Relaxed surfaces of GaFe3Co4Ni8 (I4/mmm)

Miller indices refer to the conventional cell with roughly a = 7.0 Å, c = 7.0 Å. A slab's termination, or an adsorbate's site, needn't be the most stable one. Unless it was free, the lattice is the bulk crystal's, which may come from another functional.

A (111) slab (24 Co, 18 Fe, 6 Ga and 48 Ni atoms, net moment 124.5 μB), relaxed in r2SCAN:
96
Lattice="9.8952 0 0 4.9476 8.7012 0 0 0 24.3843" pbc="T T F"
Ga 9.895 0.162 6.938
Ni 8.66 2.319 7.12
Ni 11.131 2.319 7.12
Co 4.948 4.524 7.119
Ni 6.187 6.69 7.126
Ni 13.603 6.69 7.126
Co 2.49 0.172 7.159
Fe 4.948 0.16 7.189
Co 7.405 0.172 7.159
Ni 3.716 2.346 7.168
Ni 6.179 2.346 7.168
Fe 7.452 4.512 7.157
Co 9.895 4.531 7.18
Fe 12.339 4.512 7.157
Ni 8.668 6.68 7.151
Ni 11.123 6.68 7.151
Ni 1.236 0.875 9.121
Ni 8.659 0.875 9.121
Co 2.422 3.069 9.12
Co 7.473 3.069 9.12
Fe 9.895 3.058 9.133
Ni 3.703 5.238 9.112
Ni 6.192 5.238 9.112
Ni 8.651 5.253 9.149
Ni 11.139 5.253 9.149
Co 4.948 7.398 9.122
Fe 7.423 7.417 9.145
Co 9.895 7.441 9.107
Fe 12.367 7.417 9.145
Ni 3.705 0.887 9.162
Ni 6.19 0.887 9.162
Ga 4.948 3.056 9.191
Co 9.895 1.693 11.128
Co 4.948 1.63 11.23
Fe 2.47 1.665 11.177
Fe 7.425 1.665 11.177
Ni 3.699 3.832 11.172
Ni 6.196 3.832 11.172
Ni 8.655 3.842 11.186
Ni 11.135 3.842 11.186
Fe 4.948 6.028 11.156
Co 7.379 6.014 11.181
Ga 9.895 6.012 11.2
Co 12.411 6.014 11.181
Ni 6.186 8.205 11.154
Ni 8.65 8.179 11.176
Ni 11.14 8.179 11.176
Ni 13.604 8.205 11.154
Co 2.516 0.266 13.203
Fe 4.948 0.252 13.228
Co 7.379 0.266 13.203
Ga 9.895 0.268 13.184
Ni 3.699 2.448 13.213
Ni 6.196 2.448 13.213
Ni 8.655 2.438 13.199
Ni 11.135 2.438 13.199
Fe 7.425 4.615 13.207
Fe 12.365 4.615 13.207
Co 4.948 4.65 13.155
Ni 6.193 6.803 13.208
Ni 8.657 6.777 13.231
Ni 11.134 6.777 13.231
Ni 13.598 6.803 13.208
Co 9.895 4.587 13.256
Ni 1.244 1.027 15.236
Ni 8.651 1.027 15.236
Ga 4.948 3.224 15.194
Ni 3.705 5.393 15.222
Ni 6.19 5.393 15.222
Fe 7.42 7.564 15.24
Fe 12.37 7.564 15.24
Ni 3.703 1.042 15.273
Ni 6.192 1.042 15.273
Co 2.422 3.211 15.264
Co 7.473 3.211 15.264
Fe 9.895 3.222 15.251
Ni 8.659 5.405 15.263
Ni 11.132 5.405 15.263
Co 4.948 7.541 15.278
Co 9.895 7.583 15.262
Co 9.895 1.749 17.204
Fe 2.443 1.768 17.228
Fe 7.452 1.768 17.228
Ni 3.716 3.934 17.216
Ni 6.179 3.934 17.216
Fe 4.948 6.121 17.195
Co 7.405 6.108 17.225
Co 12.385 6.108 17.225
Ni 6.175 8.302 17.234
Ni 13.615 8.302 17.234
Co 4.948 1.757 17.266
Ni 8.66 3.961 17.265
Ni 11.131 3.961 17.265
Ni 8.656 8.292 17.259
Ni 11.135 8.292 17.259
Ga 9.895 6.118 17.447

A (101) slab (12 Co, 9 Fe, 3 Ga and 24 Ni atoms, net moment 62.6 μB), relaxed in r2SCAN with the first 16 atoms held:
48
Lattice="6.1063 0 0 2.0975 5.7347 0 0 0 27.9214" pbc="T T F"
Ni 1.863 1.302 12.102
Fe 3.916 2.737 12.088
Ni 5.968 4.172 12.073
Ga 8.018 5.604 12.088
Ni 3.871 0.582 13.331
Ni 1.876 3.435 13.331
Co 5.92 2.04 13.36
Co 3.95 4.859 13.36
Fe 1.818 1.271 14.589
Ni 3.857 2.696 14.591
Fe 5.92 4.138 14.589
Ni 7.982 5.58 14.588
Co 3.822 0.501 15.819
Ni 5.872 1.96 15.848
Co 1.784 3.418 15.819
Ni 3.857 4.841 15.848
Ga 3.945 2.758 7.063
Ni 1.918 1.341 7.199
Ni 5.971 4.174 7.205
Fe 8.064 5.637 7.204
Ni 3.963 0.623 8.3
Co 5.997 2.038 8.308
Ni 1.947 3.508 8.3
Co 3.974 4.932 8.308
Fe 1.904 1.331 9.608
Ni 3.964 2.771 9.593
Fe 6.008 4.2 9.612
Ni 8.05 5.627 9.582
Co 3.884 0.619 10.806
Ni 5.961 2.041 10.832
Co 1.916 3.436 10.806
Ni 3.964 4.897 10.832
Ni 1.773 1.239 17.082
Ga 3.819 2.669 17.095
Ni 5.866 4.101 17.111
Fe 7.924 5.539 17.089
Ni 3.793 0.501 18.339
Ni 1.774 3.39 18.339
Co 5.863 1.92 18.36
Co 3.817 4.847 18.36
Fe 1.731 1.21 19.598
Ni 3.795 2.653 19.628
Fe 5.842 4.084 19.608
Ni 7.879 5.508 19.646
Co 3.752 0.498 20.744
Co 1.756 3.353 20.744
Ni 5.808 1.922 20.754
Ni 3.8 4.795 20.754

A (110) slab (12 Co, 9 Fe, 3 Ga and 24 Ni atoms, net moment 62.8 μB), relaxed in r2SCAN with the first 16 atoms held:
48
Lattice="6.1063 0 0 -1.9112 5.7995 0 0 0 27.7397" pbc="T T F"
Fe 0 0 12.018
Co 4.136 1.425 12.018
Ga 2.098 2.9 12.018
Co 0.059 4.374 12.018
Ni 2.063 0.73 13.261
Ni 0.048 2.187 13.261
Ni 4.147 3.612 13.261
Ni 2.133 5.069 13.261
Co 0 0 14.449
Fe 4.102 1.45 14.491
Co 2.098 2.9 14.534
Fe 0.093 4.35 14.491
Ni 2.049 0.712 15.722
Ni 0.035 2.169 15.722
Ni 4.16 3.63 15.722
Ni 2.146 5.087 15.722
Ga 0 0 7.091
Co 4.074 1.47 7.197
Fe 2.098 2.9 7.183
Co 0.122 4.329 7.197
Ni 2.053 0.723 8.256
Ni 0.044 2.176 8.256
Ni 4.151 3.623 8.256
Ni 2.142 5.076 8.256
Co 2.098 2.9 9.497
Co 0 0 9.584
Fe 4.105 1.448 9.566
Fe 0.09 4.352 9.566
Ni 2.059 0.734 10.76
Ni 0.052 2.185 10.76
Ni 4.143 3.614 10.76
Ni 2.136 5.066 10.76
Fe 2.098 2.9 16.944
Ga 0 0 16.951
Co 4.068 1.474 16.969
Co 0.127 4.325 16.969
Ni 2.051 0.72 18.201
Ni 0.042 2.173 18.201
Ni 4.153 3.626 18.201
Ni 2.144 5.08 18.201
Co 0 0 19.527
Fe 4.093 1.457 19.462
Co 2.098 2.9 19.474
Fe 0.102 4.343 19.462
Ni 2.041 0.731 20.577
Ni 0.055 2.167 20.577
Ni 4.14 3.632 20.577
Ni 2.154 5.069 20.577

A (112) slab (16 Co, 12 Fe, 4 Ga and 32 Ni atoms, net moment 84.6 μB), relaxed in r2SCAN with the first 24 atoms held:
64
Lattice="6.1063 0 0 0 9.8952 0 0 0 25.0442" pbc="T T F"
Ni 1.876 1.243 10.714
Ni 1.863 3.705 10.732
Ni 1.863 6.191 10.732
Ni 1.876 8.652 10.714
Fe 5.92 0 11.444
Co 5.92 2.432 11.444
Ga 5.92 4.948 11.444
Co 5.92 7.464 11.444
Ni 3.857 1.243 12.175
Ni 3.871 3.705 12.157
Ni 3.871 6.191 12.157
Ni 3.857 8.652 12.175
Co 1.784 0 12.87
Fe 1.818 2.474 12.894
Co 1.852 4.948 12.919
Fe 1.818 7.421 12.894
Ni 5.872 1.243 13.632
Ni 5.885 3.705 13.614
Ni 5.885 6.191 13.614
Ni 5.872 8.652 13.632
Ga 3.822 0 14.344
Co 3.822 2.516 14.344
Fe 3.822 4.948 14.344
Co 3.822 7.379 14.344
Co 5.881 0 7.217
Fe 5.919 2.479 7.213
Co 5.984 4.948 7.243
Fe 5.919 7.417 7.213
Ni 3.942 1.261 7.877
Ni 3.965 3.714 7.863
Ni 3.965 6.181 7.863
Ni 3.942 8.635 7.877
Ga 1.933 0 8.444
Co 1.905 2.528 8.48
Fe 1.939 4.948 8.548
Co 1.905 7.367 8.48
Ni 5.995 1.245 9.268
Ni 5.965 3.698 9.282
Ni 5.965 6.197 9.282
Ni 5.995 8.65 9.268
Co 3.95 0 10.01
Fe 3.907 2.476 10.022
Co 3.874 4.948 9.964
Fe 3.907 7.419 10.022
Ni 1.773 1.238 15.052
Ni 1.779 3.718 15.079
Ni 1.779 6.177 15.079
Ni 1.773 8.657 15.052
Co 5.848 0 15.814
Fe 5.835 2.469 15.761
Co 5.847 4.948 15.774
Fe 5.835 7.426 15.761
Ni 3.791 1.229 16.523
Ni 3.818 3.691 16.541
Ni 3.818 6.204 16.541
Ni 3.791 8.666 16.523
Co 1.766 2.451 17.144
Co 1.766 7.445 17.144
Fe 1.733 0 17.169
Ga 1.942 4.948 17.429
Ni 5.849 1.247 17.837
Ni 5.956 3.742 17.804
Ni 5.956 6.154 17.804
Ni 5.849 8.648 17.837
